Relaxed structures from a DFT study of interstitial C at the asymmetric 52.2° grain boundary (3 -4 0)/(2 -11 10) (Σ75) in bcc W

They can include metastable forms and reference structures, such as a clean host or a free molecule. Learned potentials proposed many of the starting structures, and made any amorphous part.

The boundary with its guest (C2W292), relaxed in r2SCAN:
294
Lattice="9.507 0 -0.0067 -3.169 15.8449 0.0062 1.8332 1.8716 31.4022" pbc="T T T"
W 0.807 6.817 0.158
W 3.973 6.818 0.155
W 7.142 6.818 0.158
W -0.765 4.595 0.465
W 2.404 4.597 0.459
W 5.573 4.598 0.462
W 0.813 2.363 0.76
W 3.987 2.366 0.76
W 7.15 2.366 0.762
W 2.377 0.159 1.112
W 5.541 0.156 1.126
W 8.706 0.158 1.117
W -2.41 13.8 1.444
W 0.759 13.803 1.445
W 3.925 13.797 1.453
W -0.835 11.572 1.748
W 2.338 11.573 1.756
W 5.505 11.577 1.753
W 0.784 9.332 2.055
W 3.953 9.335 2.068
W 7.105 9.337 2.053
W -0.765 7.123 2.394
W 2.407 7.119 2.403
W 5.572 7.132 2.401
W 0.841 4.922 2.66
W 4.013 4.933 2.665
W 7.18 4.929 2.668
W 2.424 2.682 2.937
W 5.591 2.687 2.954
W 8.741 2.678 2.957
W 0.757 0.464 3.349
W 3.939 0.462 3.378
W 7.089 0.462 3.372
W -0.86 14.134 3.677
W 2.303 14.143 3.7
W 5.474 14.142 3.679
W 0.715 11.911 3.925
W 3.888 11.894 3.946
W 7.048 11.913 3.937
W -0.838 9.629 4.203
W 2.394 9.616 4.257
W 5.52 9.644 4.279
W 0.856 7.388 4.673
W 4.017 7.427 4.69
W 7.196 7.413 4.667
W -0.677 5.222 4.912
W 2.499 5.217 4.903
W 5.669 5.259 4.899
W 0.915 2.999 5.029
W 4.088 3.011 5.048
W 7.228 3 5.079
W 2.247 0.781 5.61
W 8.55 0.742 5.691
W 5.4 0.76 5.824
W 3.749 14.423 5.982
W 0.6 14.455 6.028
W 6.962 14.489 5.986
W -0.976 12.246 6.108
W 2.198 12.179 6.083
W 5.375 12.263 6.094
W 0.679 9.932 6.205
W 7.078 9.919 6.361
W 3.97 9.952 6.495
W 9.031 2.993 7.12
W 4.251 5.386 7.141
W 2.547 7.496 7.133
W -0.599 7.715 7.076
W 5.688 7.739 7.085
W 2.762 3.008 7.153
W 5.916 3.284 7.24
W 1.036 5.266 7.159
W 7.428 5.516 7.192
W 1.953 10.056 8.295
W -0.79 10.64 8.327
W 3.489 12.29 8.347
C 3.776 8.8 8.446
W 6.097 11.362 8.381
W 0.777 12.879 8.408
W -1.864 13.577 8.427
W 5.036 14.435 8.4
W 2.308 15.119 8.5
W -0.342 15.897 8.506
W 9.686 0.789 8.67
W 7.004 1.452 8.91
W 4.3 2.166 9.15
W 1.511 3.044 9.335
W 8.405 3.85 9.394
W 5.774 4.524 9.513
W 3.096 5.222 9.501
W 0.498 6.067 9.598
W 7.379 6.753 9.641
W 4.794 7.409 9.73
W 2.205 8.107 10.037
W -0.37 8.872 10.122
W 6.549 9.575 10.185
W 3.942 10.322 10.263
W 1.259 11.176 10.508
W -1.389 11.891 10.569
W 5.469 12.63 10.604
W 2.833 13.391 10.692
W 0.168 14.12 10.743
W 7.033 14.858 10.804
W 4.39 15.588 10.911
W 1.717 16.284 11.056
W 2.221 1.184 11.178
W 9.067 1.928 11.295
W 6.42 2.658 11.414
W 3.753 3.401 11.547
W 1.102 4.17 11.671
W 7.974 4.912 11.759
W 5.336 5.632 11.856
W 2.714 6.356 11.97
W 0.078 7.101 12.087
W 6.959 7.831 12.163
W 4.345 8.575 12.269
W 1.724 9.326 12.417
W -0.921 10.074 12.516
W 5.957 10.806 12.591
W 3.341 11.561 12.699
W 0.685 12.321 12.824
W 7.545 13.063 12.901
W 4.907 13.793 12.988
W 2.257 14.528 13.093
W -0.395 15.266 13.191
W 6.463 15.995 13.289
W 6.981 0.881 13.407
W 4.333 1.62 13.522
W 1.675 2.355 13.638
W 8.534 3.092 13.744
W 5.891 3.831 13.855
W 3.25 4.57 13.968
W 0.609 5.313 14.079
W 7.474 6.052 14.183
W 4.843 6.791 14.283
W 2.216 7.532 14.396
W -0.418 8.274 14.495
W 6.452 9.017 14.594
W 3.827 9.763 14.701
W 1.19 10.508 14.814
W 8.053 11.249 14.91
W 5.421 11.994 15.011
W 2.784 12.734 15.117
W 0.14 13.477 15.224
W 7.002 14.213 15.325
W 4.356 14.947 15.43
W 1.709 15.683 15.54
W -0.938 16.417 15.648
W 9.087 1.307 15.755
W 6.441 2.042 15.863
W 3.793 2.777 15.973
W 1.147 3.511 16.078
W 8.009 4.248 16.179
W 5.365 4.991 16.286
W 2.729 5.731 16.392
W 0.096 6.475 16.493
W 6.959 7.216 16.589
W 4.322 7.961 16.702
W 1.697 8.707 16.809
W 8.567 9.45 16.908
W 5.933 10.192 17.007
W 3.306 10.934 17.12
W 0.675 11.672 17.22
W 7.54 12.411 17.324
W 4.899 13.154 17.435
W 2.258 13.893 17.548
W -0.385 14.632 17.659
W 6.474 15.37 17.765
W 3.816 16.105 17.881
W 1.169 16.844 17.996
W 1.686 1.729 18.113
W 8.545 2.459 18.212
W 5.892 3.196 18.31
W 3.242 3.932 18.415
W 0.605 4.661 18.502
W 7.464 5.403 18.579
W 4.809 6.163 18.704
W 2.193 6.919 18.812
W 9.07 7.651 18.887
W 6.425 8.398 18.986
W 3.804 9.149 19.133
W 1.19 9.894 19.24
W 8.072 10.623 19.316
W 5.435 11.369 19.433
W 2.813 12.092 19.547
W 0.175 12.812 19.644
W 7.047 13.555 19.732
W 4.396 14.323 19.856
W 1.729 15.066 19.989
W -0.918 15.796 20.108
W 5.928 16.54 20.225
W 6.432 1.44 20.347
W 3.759 2.136 20.492
W 1.116 2.867 20.599
W 7.981 3.604 20.66
W 5.316 4.333 20.711
W 2.681 5.095 20.799
W 9.539 5.833 20.834
W 6.89 6.549 20.895
W 4.208 7.403 21.14
W 1.6 8.149 21.218
W 8.519 8.852 21.281
W 5.944 9.618 21.366
W 3.355 10.315 21.673
W 0.77 10.972 21.762
W 7.651 11.658 21.805
W 5.053 12.502 21.902
W 2.375 13.2 21.89
W -0.256 13.875 22.009
W 6.638 14.68 22.068
W 3.849 15.558 22.253
W 1.146 16.273 22.493
W -1.537 16.935 22.733
W 8.491 1.827 22.897
W 5.841 2.606 22.903
W 3.113 3.289 23.003
W 10.013 4.147 22.976
W 7.372 4.846 22.995
W 2.052 6.362 23.022
C 4.395 8.916 22.956
W 4.66 5.434 23.056
W 8.939 7.084 23.076
W 6.196 7.668 23.108
W 0.721 12.208 24.211
W 7.113 12.458 24.244
W 2.233 14.441 24.163
W 2.461 9.985 24.318
W 8.748 10.01 24.327
W 5.603 10.228 24.27
W 3.898 12.338 24.262
W -0.881 14.731 24.283
W 5.387 14.717 24.25
W 4.179 7.772 24.907
W 1.071 7.806 25.042
W 7.47 7.792 25.198
W 2.775 5.461 25.309
W 5.951 5.546 25.32
W 9.125 5.478 25.295
W 1.187 3.236 25.417
W 4.4 3.302 25.421
W 7.55 3.269 25.375
W 2.749 16.964 25.579
W -0.401 16.983 25.712
W 5.902 16.943 25.793
W 0.921 14.725 26.324
W 4.061 14.713 26.355
W 7.234 14.726 26.374
W 2.48 12.465 26.504
W 5.65 12.508 26.5
W 8.826 12.503 26.491
W 0.953 10.312 26.736
W 4.133 10.298 26.713
W 7.293 10.336 26.73
W 2.629 8.08 27.124
W 5.755 8.109 27.146
W 8.988 8.095 27.2
W 1.101 5.811 27.466
W 4.261 5.831 27.457
W 7.434 5.814 27.478
W 2.675 3.583 27.724
W 5.846 3.582 27.703
W 9.009 3.59 27.726
W 1.06 17.263 28.031
W 4.21 17.263 28.025
W 7.392 17.26 28.054
W -0.592 15.046 28.446
W 2.558 15.037 28.449
W 5.725 15.042 28.466
W 0.969 12.796 28.734
W 4.136 12.791 28.738
W 7.308 12.803 28.743
W 2.577 10.592 29.002
W 5.742 10.606 29
W 8.914 10.601 29.009
W 1.044 8.387 29.35
W 4.196 8.389 29.335
W 7.365 8.392 29.348
W 2.645 6.148 29.65
W 5.811 6.152 29.647
W 8.984 6.152 29.655
W 4.224 3.928 29.95
W 7.39 3.921 29.958
W 10.56 3.924 29.959
W -0.557 17.566 30.286
W 2.608 17.568 30.277
W 5.772 17.566 30.291
W 1 15.358 30.641
W 4.162 15.359 30.643
W 7.336 15.361 30.643
W 2.576 13.127 30.941
W 5.746 13.128 30.944
W 8.914 13.129 30.938
W 1.007 10.907 31.245
W 4.176 10.906 31.248
W 7.342 10.908 31.245
